Relaxed structures: Rb4ZrTiSb4

In Rb4ZrTiSb4, every Sb atom was replaced by P, As or Bi. Each began in the structure of Rb4ZrTiSb4, and the atoms and the lattice relaxed within its symmetry.

Rb4ZrTiSb4 (I222), relaxed in mBEEF (VASP):
{"group": "I222", "cell": {"a": 7.185, "b": 7.963, "c": 15.021}, "sites": [["Rb", "8k", 0.2496, 0.1582, 0.35], ["Sb", "8k", 0.2393, 0.1815, 0.0995], ["Ti", "2a", 0, 0, 0], ["Zr", "2b", 0, 0.5, 0.5]]}

Rb4ZrTiSb4 (I222), relaxed in r2SCAN+SOC (our DFT code):
{"group": "I222", "cell": {"a": 7.17, "b": 7.923, "c": 14.958}, "sites": [["Rb", "8k", 0.2489, 0.1577, 0.3501], ["Sb", "8k", 0.2385, 0.1839, 0.1005], ["Ti", "2a", 0, 0, 0], ["Zr", "2b", 0, 0.5, 0.5]]}

Rb4ZrTiP4 (I222), relaxed in PBEsol (our DFT code):
{"group": "I222", "cell": {"a": 6.568, "b": 7.33, "c": 13.387}, "sites": [["P", "8k", 0.2369, 0.1771, 0.095], ["Rb", "8k", 0.2484, 0.3572, 0.8469], ["Ti", "2a", 0, 0, 0], ["Zr", "2b", 0, 0.5, 0.5]]}

Rb4ZrTiP4 (I222), relaxed in r2SCAN (our DFT code):
{"group": "I222", "cell": {"a": 6.615, "b": 7.439, "c": 13.564}, "sites": [["P", "8k", 0.2369, 0.1753, 0.0943], ["Rb", "8k", 0.2484, 0.3591, 0.8469], ["Ti", "2a", 0, 0, 0], ["Zr", "2b", 0, 0.5, 0.5]]}

Rb4ZrTiP4 (I222), relaxed in r2SCAN+SOC (our DFT code):
{"group": "I222", "cell": {"a": 6.615, "b": 7.439, "c": 13.565}, "sites": [["P", "8k", 0.2369, 0.1753, 0.0943], ["Rb", "8k", 0.2484, 0.3591, 0.8469], ["Ti", "2a", 0, 0, 0], ["Zr", "2b", 0, 0.5, 0.5]]}

Rb4ZrTiAs4 (I222), relaxed in PBEsol (our DFT code):
{"group": "I222", "cell": {"a": 6.711, "b": 7.465, "c": 13.768}, "sites": [["As", "8k", 0.2373, 0.1804, 0.0971], ["Rb", "8k", 0.2492, 0.3529, 0.8476], ["Ti", "2a", 0, 0, 0], ["Zr", "2b", 0, 0.5, 0.5]]}

Rb4ZrTiAs4 (I222), relaxed in r2SCAN (our DFT code):
{"group": "I222", "cell": {"a": 6.765, "b": 7.579, "c": 13.917}, "sites": [["As", "8k", 0.2373, 0.1788, 0.0963], ["Rb", "8k", 0.2489, 0.3554, 0.8476], ["Ti", "2a", 0, 0, 0], ["Zr", "2b", 0, 0.5, 0.5]]}

Rb4ZrTiAs4 (I222), relaxed in r2SCAN+SOC (our DFT code):
{"group": "I222", "cell": {"a": 6.765, "b": 7.578, "c": 13.918}, "sites": [["As", "8k", 0.2373, 0.1788, 0.0963], ["Rb", "8k", 0.249, 0.3554, 0.8476], ["Ti", "2a", 0, 0, 0], ["Zr", "2b", 0, 0.5, 0.5]]}

Rb4ZrTiBi4 (I222), relaxed in PBEsol (our DFT code):
{"group": "I222", "cell": {"a": 7.189, "b": 7.875, "c": 15.113}, "sites": [["Bi", "8k", 0.2386, 0.1839, 0.1053], ["Rb", "8k", 0.2478, 0.1618, 0.3517], ["Ti", "2a", 0, 0, 0], ["Zr", "2b", 0, 0.5, 0.5]]}

Rb4ZrTiBi4 (I222), relaxed in r2SCAN (our DFT code):
{"group": "I222", "cell": {"a": 7.28, "b": 8.011, "c": 15.233}, "sites": [["Bi", "8k", 0.2387, 0.1852, 0.103], ["Rb", "8k", 0.2485, 0.1602, 0.351], ["Ti", "2a", 0, 0, 0], ["Zr", "2b", 0, 0.5, 0.5]]}

Rb4ZrTiBi4 (I222), relaxed in mBEEF (VASP):
{"group": "I222", "cell": {"a": 7.293, "b": 8.019, "c": 15.308}, "sites": [["Bi", "8k", 0.2394, 0.1819, 0.1022], ["Rb", "8k", 0.2492, 0.1601, 0.3507], ["Ti", "2a", 0, 0, 0], ["Zr", "2b", 0, 0.5, 0.5]]}

Rb4ZrTiBi4 (I222), relaxed in r2SCAN+SOC (our DFT code):
{"group": "I222", "cell": {"a": 7.256, "b": 8.015, "c": 15.207}, "sites": [["Bi", "8k", 0.239, 0.1862, 0.103], ["Rb", "8k", 0.2485, 0.1598, 0.3508], ["Ti", "2a", 0, 0, 0], ["Zr", "2b", 0, 0.5, 0.5]]}

Rb4ZrTiAs4 (I222), held on the lattice of Rb4ZrTiSb4, relaxed in HSE06 (our DFT code):
{"group": "I222", "cell": {"a": 7.147, "b": 7.955, "c": 14.974}, "sites": [["As", "8k", 0.238, 0.1625, 0.0898], ["Rb", "8k", 0.2407, 0.3314, 0.8506], ["Ti", "2a", 0, 0, 0], ["Zr", "2b", 0, 0.5, 0.5]]}

Rb4ZrTiAs4 (I222), held on the lattice of Rb4ZrTiSb4, relaxed in PBEsol (our DFT code):
{"group": "I222", "cell": {"a": 7.084, "b": 7.776, "c": 14.816}, "sites": [["As", "8k", 0.2382, 0.1648, 0.0913], ["Rb", "8k", 0.2424, 0.333, 0.8505], ["Ti", "2a", 0, 0, 0], ["Zr", "2b", 0, 0.5, 0.5]]}

Rb4ZrTiAs4 (I222), held on the lattice of Rb4ZrTiSb4, relaxed in r2SCAN (our DFT code):
{"group": "I222", "cell": {"a": 7.172, "b": 7.923, "c": 14.962}, "sites": [["As", "8k", 0.2383, 0.1639, 0.0899], ["Rb", "8k", 0.2415, 0.3352, 0.8505], ["Ti", "2a", 0, 0, 0], ["Zr", "2b", 0, 0.5, 0.5]]}

Rb4ZrTiAs4 (I222), held on the lattice of Rb4ZrTiSb4, relaxed in r2SCAN+SOC (our DFT code):
{"group": "I222", "cell": {"a": 7.169, "b": 7.924, "c": 14.959}, "sites": [["As", "8k", 0.2383, 0.164, 0.0899], ["Rb", "8k", 0.2416, 0.3352, 0.8505], ["Ti", "2a", 0, 0, 0], ["Zr", "2b", 0, 0.5, 0.5]]}
